Relaxed structures: Immm LiC(011) on Fd-3m Ge(100)

5 cells of LiC(011) on 4 of Ge(100), with [11-1] along [011]; the film is strained by −0.1% and −0.3% in the plane and +0.9% along its normal. The learned potential PET-MAD placed the film on the substrate, for up to three pairs of terminations. DFT then relaxed up to 6 Å on each side of the interface, with the rest of the substrate held and the rest of the film rigid, and the same atoms of each slab alone.

The interface (60 C, 64 Ge, 8 H and 60 Li atoms), relaxed in r2SCAN+rVV10:
192
Lattice="4.0008 0 0 0 16.0032 0 0 0 57.6" pbc="T T F"
H 1.194 2.016 6.833
H 2.812 2.007 6.839
H 1.194 6.016 6.833
H 2.812 6.008 6.839
H 1.194 10.017 6.833
H 2.812 10.009 6.839
H 1.194 14.018 6.833
H 2.812 14.01 6.839
Ge 0.005 2.009 7.778
Ge 0.005 6.01 7.778
Ge 0.005 10.011 7.778
Ge 0.005 14.011 7.778
Ge 0.003 0.008 9.155
Ge 0.003 4.009 9.155
Ge 0.003 8.01 9.155
Ge 0.003 12.011 9.155
Ge 2.004 0.005 10.564
Ge 2.004 4.005 10.564
Ge 2.004 8.006 10.564
Ge 2.004 12.007 10.564
Ge 2.001 2.005 11.985
Ge 2.001 6.005 11.985
Ge 2.001 10.006 11.985
Ge 2.001 14.007 11.985
Ge 0 2 13.402
Ge 0 6.001 13.402
Ge 0 10.002 13.402
Ge 0 14.003 13.402
Ge 0 0 14.816
Ge 0 4.001 14.816
Ge 0 8.002 14.816
Ge 0 12.002 14.816
Ge 2 0 16.231
Ge 2 4.001 16.231
Ge 2 8.002 16.231
Ge 2 12.002 16.231
Ge 2 2 17.645
Ge 2 6.001 17.645
Ge 2 10.002 17.645
Ge 2 14.003 17.645
Ge 0 2 19.06
Ge 0 6.001 19.06
Ge 0 10.002 19.06
Ge 0 14.003 19.06
Ge 0 0 20.474
Ge 0 4.001 20.474
Ge 0 8.002 20.474
Ge 0 12.002 20.474
Ge 2 0 21.889
Ge 2 4.001 21.889
Ge 2 8.002 21.889
Ge 2 12.002 21.889
Ge 2 2 23.303
Ge 2 6.001 23.303
Ge 2 10.002 23.303
Ge 2 14.003 23.303
Ge 3.998 5.99 24.721
Ge 4 9.999 24.686
Ge 3.998 14.029 24.719
Ge 3.997 1.985 24.768
Ge 3.999 8.009 26.096
Ge 3.979 12.002 26.07
Ge 3.998 4.018 26.182
Ge 3.971 15.972 26.228
Ge 1.997 8.19 27.524
Ge 1.978 11.846 27.486
Ge 1.966 0.12 27.705
Ge 1.994 3.858 27.655
Ge 2.036 6.097 28.759
Ge 2.039 13.861 28.82
Ge 1.954 10.044 29.09
Ge 1.932 2.036 29.262
C 2.146 6.442 30.677
Li 3.93 11.526 30.678
C 1.625 13.413 30.683
Li 0.139 5.397 30.901
Li 1.554 15.735 30.851
Li 2.197 8.889 31.425
Li 3.027 2.262 31.643
C 3.722 0.052 31.718
C 2.207 6.639 31.918
C 1.417 13.13 31.889
C 0.345 9.469 32.289
C 1.119 3.051 32.404
C 0.275 3.969 32.378
C 3.512 10.379 32.461
C 2.908 0.255 32.642
Li 3.375 14.073 32.682
Li 0.194 7.49 32.916
Li 2.418 4.676 32.959
Li 1.682 11.197 32.95
Li 1.047 1.076 33.121
Li 0.313 3.582 34.601
Li 3.527 10.066 34.612
Li 1.129 13.258 34.642
Li 2.74 0.383 34.746
Li 1.938 6.812 34.755
C 2.43 4.624 35.128
C 3.989 7.734 35.123
C 1.629 11.035 35.126
C 3.195 14.138 35.125
C 0.859 1.315 35.197
C 0.089 1.72 36.089
C 1.689 4.921 36.089
C 3.29 8.121 36.089
C 0.889 11.322 36.089
C 2.49 14.523 36.089
Li 2.156 2.737 36.533
Li 3.756 5.938 36.533
Li 1.356 9.139 36.533
Li 2.956 12.339 36.533
Li 0.556 15.54 36.533
Li 3.849 1.886 38.249
Li 1.448 5.086 38.249
Li 3.048 8.287 38.249
Li 0.648 11.488 38.249
Li 2.248 14.688 38.249
C 1.92 2.895 38.695
C 3.52 6.096 38.695
C 1.12 9.296 38.695
C 2.72 12.497 38.695
C 0.319 15.698 38.695
C 1.215 3.158 39.693
C 2.815 6.358 39.693
C 0.414 9.559 39.693
C 2.015 12.76 39.693
C 3.615 15.96 39.693
Li 1.681 0.974 40.137
Li 3.282 4.175 40.137
Li 0.881 7.375 40.137
Li 2.482 10.576 40.137
Li 0.081 13.777 40.137
Li 3.374 0.122 41.853
Li 0.974 3.323 41.853
Li 2.574 6.524 41.853
Li 0.173 9.724 41.853
Li 1.774 12.925 41.853
C 1.445 1.132 42.299
C 3.046 4.333 42.299
C 0.645 7.533 42.299
C 2.245 10.734 42.299
C 3.846 13.934 42.299
C 0.74 1.395 43.297
C 2.34 4.595 43.297
C 3.941 7.796 43.297
C 1.54 10.996 43.297
C 3.141 14.197 43.297
Li 2.807 2.412 43.741
Li 0.407 5.612 43.741
Li 2.007 8.813 43.741
Li 3.607 12.014 43.741
Li 1.207 15.214 43.741
Li 0.499 1.56 45.458
Li 2.099 4.761 45.458
Li 3.7 7.961 45.458
Li 1.299 11.162 45.458
Li 2.899 14.363 45.458
C 2.571 2.57 45.904
C 0.17 5.77 45.904
C 1.771 8.971 45.904
C 3.371 12.171 45.904
C 0.971 15.372 45.904
C 1.835 2.91 46.852
C 3.436 6.111 46.852
C 1.035 9.312 46.852
C 2.636 12.512 46.852
C 0.235 15.713 46.852
Li 2.317 0.673 47.332
Li 3.918 3.874 47.332
Li 1.517 7.075 47.332
Li 3.118 10.275 47.332
Li 0.717 13.476 47.332
Li 1.615 3.004 49.043
Li 3.215 6.205 49.043
Li 0.815 9.405 49.043
Li 2.415 12.606 49.043
Li 0.014 15.807 49.043
C 2.111 0.756 49.528
C 3.712 3.956 49.528
C 1.311 7.157 49.528
C 2.912 10.357 49.528
C 0.511 13.558 49.528
C 1.326 1.143 50.417
C 2.927 4.343 50.417
C 0.526 7.544 50.417
C 2.127 10.745 50.417
C 3.727 13.945 50.417
Li 3.459 2.074 50.796
Li 1.059 5.274 50.796
Li 2.659 8.475 50.796
Li 0.259 11.676 50.796
Li 1.859 14.876 50.796

The strained slab of Immm LiC(011) alone (60 C and 60 Li atoms), relaxed in r2SCAN+rVV10:
120
Lattice="4.0008 0 0 0 16.0032 0 0 0 33.6" pbc="T T F"
Li 3.089 2.227 7
Li 0.688 5.428 7.001
Li 2.288 8.629 7.001
Li 3.889 11.829 7
Li 1.488 15.03 7.001
C 1.232 3.155 7.394
C 2.832 6.356 7.394
C 0.431 9.557 7.394
C 2.032 12.758 7.394
C 3.632 15.958 7.394
C 2.836 0.353 8.272
C 0.436 3.553 8.273
C 2.036 6.754 8.272
C 3.636 9.955 8.273
C 1.236 13.155 8.273
Li 0.946 1.298 8.765
Li 2.546 4.499 8.765
Li 0.146 7.7 8.765
Li 1.746 10.9 8.765
Li 3.346 14.101 8.765
Li 2.63 0.451 10.464
Li 0.23 3.651 10.464
Li 1.83 6.852 10.464
Li 3.43 10.053 10.464
Li 1.03 13.254 10.464
C 0.717 1.409 10.939
C 2.318 4.609 10.939
C 3.918 7.81 10.939
C 1.517 11.011 10.939
C 3.118 14.211 10.939
C 3.989 1.76 11.892
C 1.589 4.96 11.892
C 3.189 8.161 11.892
C 0.789 11.362 11.892
C 2.389 14.562 11.892
Li 2.056 2.777 12.336
Li 3.656 5.978 12.336
Li 1.255 9.178 12.336
Li 2.856 12.379 12.336
Li 0.455 15.579 12.336
Li 3.748 1.925 14.052
Li 1.348 5.126 14.052
Li 2.948 8.326 14.052
Li 0.547 11.527 14.052
Li 2.148 14.728 14.052
C 1.819 2.935 14.498
C 3.42 6.135 14.498
C 1.019 9.336 14.498
C 2.62 12.537 14.498
C 0.219 15.737 14.498
C 1.114 3.197 15.496
C 2.715 6.398 15.496
C 0.314 9.598 15.496
C 1.915 12.799 15.496
C 3.515 16 15.496
Li 1.581 1.014 15.94
Li 3.181 4.214 15.94
Li 0.781 7.415 15.94
Li 2.381 10.616 15.94
Li 3.981 13.816 15.94
Li 3.274 0.162 17.657
Li 0.873 3.363 17.657
Li 2.473 6.563 17.657
Li 0.073 9.764 17.657
Li 1.673 12.965 17.657
C 1.345 1.171 18.102
C 2.945 4.372 18.102
C 0.545 7.573 18.102
C 2.145 10.774 18.102
C 3.745 13.974 18.102
C 0.64 1.434 19.1
C 2.24 4.635 19.1
C 3.84 7.835 19.1
C 1.44 11.036 19.1
C 3.04 14.237 19.1
Li 2.707 2.451 19.544
Li 0.306 5.652 19.544
Li 1.907 8.853 19.544
Li 3.507 12.053 19.544
Li 1.106 15.254 19.544
Li 0.398 1.6 21.261
Li 1.999 4.8 21.261
Li 3.599 8.001 21.261
Li 1.199 11.202 21.261
Li 2.799 14.402 21.261
C 2.47 2.609 21.707
C 0.07 5.81 21.707
C 1.67 9.01 21.707
C 3.271 12.211 21.707
C 0.87 15.412 21.707
C 1.735 2.95 22.655
C 3.335 6.151 22.655
C 0.935 9.351 22.655
C 2.535 12.552 22.655
C 0.135 15.752 22.655
Li 2.217 0.713 23.135
Li 3.817 3.914 23.135
Li 1.417 7.114 23.135
Li 3.017 10.315 23.135
Li 0.617 13.515 23.135
Li 1.514 3.044 24.846
Li 3.115 6.244 24.846
Li 0.714 9.445 24.846
Li 2.314 12.646 24.846
Li 3.915 15.846 24.846
C 2.011 0.795 25.331
C 3.611 3.996 25.331
C 1.211 7.197 25.331
C 2.811 10.397 25.331
C 0.411 13.598 25.331
C 1.226 1.182 26.22
C 2.826 4.383 26.22
C 0.426 7.584 26.22
C 2.026 10.784 26.22
C 3.627 13.985 26.22
Li 3.359 2.113 26.599
Li 0.958 5.314 26.599
Li 2.559 8.514 26.599
Li 0.158 11.715 26.599
Li 1.759 14.916 26.599
